Relaxed surfaces of PtPd2S (Cmcm)

Miller indices refer to the conventional cell with roughly a = 7.3 Å, b = 5.3 Å, c = 6.5 Å. A slab's termination, or an adsorbate's site, needn't be the most stable one. Unless it was free, the lattice is the bulk crystal's, which may come from another functional.

A (112) slab (16 Pd, 8 Pt and 8 S atoms), relaxed in r2SCAN:
32
Lattice="4.5457 0 0 -1.6097 10.8092 0 0 0 23.9175" pbc="T T F"
S 0.969 1.887 7.449
Pd -0.688 8.11 7.838
Pd 3.193 1.405 7.988
Pt 0.106 3.814 8.134
Pd 1.544 6.594 8.194
Pt 1.58 9.416 8.165
S -0.791 5.899 8.42
Pd 0.923 0.057 8.877
Pd 2.276 4.418 9.731
S 2.424 9.391 10.202
Pt 0.027 5.89 10.594
Pd 0.095 8.753 10.587
Pt 3.073 0.576 10.69
Pd -0.069 3.111 10.828
S 2.164 2.597 11.222
Pd 2.348 7.424 11.457
Pd 0.73 1.032 12.461
S 0.914 5.859 12.695
Pd 3.147 5.345 13.09
Pt 0.004 7.88 13.228
Pt 3.05 2.566 13.324
Pd 1.374 10.512 13.33
S -0.956 9.874 13.716
Pd 0.802 4.038 14.187
Pd 2.155 8.398 15.04
S 3.869 2.556 15.497
Pd 1.534 1.862 15.724
Pt 2.972 4.642 15.783
Pt -0.112 9.849 15.752
Pd -0.116 7.051 15.929
Pd 3.766 0.346 16.08
S 2.108 6.569 16.469

A (112) slab with O added as an adsorbate (1 O, 32 Pd, 16 Pt and 16 S atoms), relaxed in r2SCAN with the first 32 atoms held:
65
Lattice="9.0914 0 0 -1.6097 10.8092 0 0 0 23.9175" pbc="T T F"
S 0.969 1.887 6.199
S 5.515 1.887 6.199
Pd -0.688 8.11 6.588
Pd 3.858 8.11 6.588
Pd 3.193 1.405 6.738
Pd 7.739 1.405 6.738
Pt 0.106 3.814 6.884
Pt 4.652 3.814 6.884
Pd 1.544 6.594 6.944
Pd 6.089 6.594 6.944
Pt 1.58 9.416 6.915
Pt 6.126 9.416 6.915
S -0.791 5.899 7.17
S 3.754 5.899 7.17
Pd 0.923 0.057 7.627
Pd 5.468 0.057 7.627
Pd 2.276 4.418 8.481
Pd 6.822 4.418 8.481
S 2.424 9.391 8.952
S 6.97 9.391 8.952
Pt 0.027 5.89 9.344
Pt 4.573 5.89 9.344
Pd 0.095 8.753 9.337
Pd 4.64 8.753 9.337
Pt 3.073 0.576 9.44
Pt 7.619 0.576 9.44
Pd -0.069 3.111 9.578
Pd 4.476 3.111 9.578
S 2.164 2.597 9.972
S 6.71 2.597 9.972
Pd 2.348 7.424 10.207
Pd 6.893 7.424 10.207
Pd 0.737 1.006 11.17
Pd 5.284 1.029 11.195
S 0.917 5.85 11.438
S 5.463 5.893 11.441
Pd 7.694 5.326 11.827
Pd 3.156 5.35 11.844
Pt -0.03 7.855 11.957
Pt 4.564 7.917 11.988
Pt 3.069 2.558 12.06
Pt 7.625 2.558 12.071
Pd 1.385 10.529 12.108
Pd 5.924 10.521 12.106
S -0.937 9.87 12.479
S 3.601 9.915 12.497
Pd 0.833 4.042 12.931
Pd 5.369 4.067 12.923
Pd 2.173 8.311 13.622
Pd 6.703 8.439 13.83
S 8.457 2.538 14.24
S 3.942 2.571 14.206
Pd 1.606 1.914 14.477
Pd 6.132 1.89 14.466
Pt 3.009 4.635 14.548
Pt 7.54 4.631 14.522
Pt 0.022 9.893 14.54
Pt 4.386 9.911 14.542
Pd -0.103 7.053 14.642
Pd 4.454 7.066 14.679
Pd 8.351 0.339 14.841
S 2.137 6.573 15.164
S 6.689 6.568 15.212
Pd 3.862 0.552 15.35
O 1.043 10.068 16.139

A (112) slab with O added as an adsorbate (1 O, 32 Pd, 16 Pt and 16 S atoms), relaxed in r2SCAN with the first 32 atoms held:
65
Lattice="9.0914 0 0 -1.6097 10.8092 0 0 0 23.9175" pbc="T T F"
S 0.969 1.887 6.199
S 5.515 1.887 6.199
Pd -0.688 8.11 6.588
Pd 3.858 8.11 6.588
Pd 3.193 1.405 6.738
Pd 7.739 1.405 6.738
Pt 0.106 3.814 6.884
Pt 4.652 3.814 6.884
Pd 1.544 6.594 6.944
Pd 6.089 6.594 6.944
Pt 1.58 9.416 6.915
Pt 6.126 9.416 6.915
S -0.791 5.899 7.17
S 3.754 5.899 7.17
Pd 0.923 0.057 7.627
Pd 5.468 0.057 7.627
Pd 2.276 4.418 8.481
Pd 6.822 4.418 8.481
S 2.424 9.391 8.952
S 6.97 9.391 8.952
Pt 0.027 5.89 9.344
Pt 4.573 5.89 9.344
Pd 0.095 8.753 9.337
Pd 4.64 8.753 9.337
Pt 3.073 0.576 9.44
Pt 7.619 0.576 9.44
Pd -0.069 3.111 9.578
Pd 4.476 3.111 9.578
S 2.164 2.597 9.972
S 6.71 2.597 9.972
Pd 2.348 7.424 10.207
Pd 6.893 7.424 10.207
Pd 0.726 1.036 11.213
Pd 5.268 1.039 11.22
S 5.452 5.856 11.445
S 0.905 5.87 11.46
Pd 7.681 5.345 11.85
Pd 3.133 5.361 11.867
Pt -0.007 7.896 11.972
Pt 4.553 7.888 11.958
Pt 3.041 2.57 12.072
Pt 7.588 2.564 12.078
Pd 1.368 10.499 12.087
Pd 5.913 10.513 12.079
S -0.96 9.888 12.47
S 3.582 9.871 12.458
Pd 0.802 4.038 12.937
Pd 5.322 4.046 12.955
Pd 2.139 8.38 13.846
Pd 6.686 8.401 13.792
S 8.413 2.545 14.245
S 3.845 2.552 14.255
Pd 1.532 1.883 14.524
Pd 6.066 1.863 14.472
Pt 7.504 4.619 14.54
Pt 4.411 9.846 14.493
Pt -0.125 9.85 14.507
Pt 2.957 4.66 14.589
Pd 4.426 7.01 14.582
Pd -0.126 7.029 14.66
Pd 3.756 0.342 14.831
Pd 8.298 0.336 14.834
S 6.632 6.547 15.206
S 2.059 6.573 15.27
O 2.107 6.824 16.729

A (112) slab with OH added as an adsorbate (1 H, 1 O, 32 Pd, 16 Pt and 16 S atoms), relaxed in r2SCAN with the first 32 atoms held:
66
Lattice="9.0914 0 0 -1.6097 10.8092 0 0 0 23.9175" pbc="T T F"
S 0.969 1.887 6.199
S 5.515 1.887 6.199
Pd -0.688 8.11 6.588
Pd 3.858 8.11 6.588
Pd 3.193 1.405 6.738
Pd 7.739 1.405 6.738
Pt 0.106 3.814 6.884
Pt 4.652 3.814 6.884
Pd 1.544 6.594 6.944
Pd 6.089 6.594 6.944
Pt 1.58 9.416 6.915
Pt 6.126 9.416 6.915
S -0.791 5.899 7.17
S 3.754 5.899 7.17
Pd 0.923 0.057 7.627
Pd 5.468 0.057 7.627
Pd 2.276 4.418 8.481
Pd 6.822 4.418 8.481
S 2.424 9.391 8.952
S 6.97 9.391 8.952
Pt 0.027 5.89 9.344
Pt 4.573 5.89 9.344
Pd 0.095 8.753 9.337
Pd 4.64 8.753 9.337
Pt 3.073 0.576 9.44
Pt 7.619 0.576 9.44
Pd -0.069 3.111 9.578
Pd 4.476 3.111 9.578
S 2.164 2.597 9.972
S 6.71 2.597 9.972
Pd 2.348 7.424 10.207
Pd 6.893 7.424 10.207
Pd 0.736 1.014 11.198
Pd 5.288 1.033 11.201
S 0.912 5.857 11.437
S 5.46 5.884 11.444
Pd 7.69 5.341 11.843
Pd 3.15 5.353 11.85
Pt -0.023 7.867 11.966
Pt 4.572 7.912 11.986
Pt 3.059 2.549 12.064
Pt 7.616 2.565 12.069
Pd 1.389 10.516 12.087
Pd 5.927 10.521 12.113
S -0.926 9.882 12.523
S 3.603 9.909 12.49
Pd 0.823 4.047 12.931
Pd 5.356 4.049 12.92
Pd 2.176 8.307 13.628
Pd 6.682 8.447 13.848
S 3.926 2.532 14.2
S 8.428 2.539 14.242
Pd 1.547 1.897 14.467
Pd 6.13 1.877 14.465
Pt 7.521 4.629 14.531
Pt 0.004 9.876 14.544
Pt 4.365 9.911 14.543
Pt 3.011 4.607 14.551
Pd -0.112 7.035 14.626
Pd 4.44 7.058 14.684
Pd 8.328 0.329 14.867
S 2.128 6.552 15.163
S 6.675 6.571 15.216
Pd 3.793 0.562 15.3
O 1.034 9.902 16.323
H 1.497 9.058 16.412

A (112) slab (32 Pd, 16 Pt and 16 S atoms), relaxed in r2SCAN with the first 32 atoms held:
64
Lattice="9.0914 0 0 -1.6097 10.8092 0 0 0 23.9175" pbc="T T F"
S 0.969 1.887 6.199
S 5.515 1.887 6.199
Pd -0.688 8.11 6.588
Pd 3.858 8.11 6.588
Pd 3.193 1.405 6.738
Pd 7.739 1.405 6.738
Pt 0.106 3.814 6.884
Pt 4.652 3.814 6.884
Pd 1.544 6.594 6.944
Pd 6.089 6.594 6.944
Pt 1.58 9.416 6.915
Pt 6.126 9.416 6.915
S -0.791 5.899 7.17
S 3.754 5.899 7.17
Pd 0.923 0.057 7.627
Pd 5.468 0.057 7.627
Pd 2.276 4.418 8.481
Pd 6.822 4.418 8.481
S 2.424 9.391 8.952
S 6.97 9.391 8.952
Pt 0.027 5.89 9.344
Pt 4.573 5.89 9.344
Pd 0.095 8.753 9.337
Pd 4.64 8.753 9.337
Pt 3.073 0.576 9.44
Pt 7.619 0.576 9.44
Pd -0.069 3.111 9.578
Pd 4.476 3.111 9.578
S 2.164 2.597 9.972
S 6.71 2.597 9.972
Pd 2.348 7.424 10.207
Pd 6.893 7.424 10.207
Pd 0.727 1.037 11.215
Pd 5.273 1.037 11.214
S 0.912 5.863 11.446
S 5.457 5.863 11.446
Pd 3.145 5.348 11.847
Pd 7.69 5.348 11.847
Pt 0.001 7.884 11.977
Pt 4.547 7.883 11.977
Pt 3.047 2.569 12.075
Pt 7.593 2.569 12.075
Pd 1.368 10.514 12.078
Pd 5.913 10.515 12.078
S -0.963 9.878 12.468
S 3.583 9.877 12.467
Pd 0.801 4.041 12.938
Pd 5.347 4.04 12.937
Pd 2.15 8.399 13.785
Pd 6.696 8.401 13.786
S 3.864 2.561 14.249
S 8.411 2.561 14.249
Pd 1.53 1.866 14.478
Pd 6.074 1.864 14.475
Pt 2.968 4.645 14.538
Pt 7.513 4.645 14.539
Pt -0.117 9.851 14.503
Pt 4.427 9.851 14.503
Pd -0.121 7.055 14.681
Pd 4.425 7.056 14.682
Pd 3.76 0.348 14.827
Pd 8.306 0.348 14.827
S 2.104 6.574 15.221
S 6.649 6.574 15.221
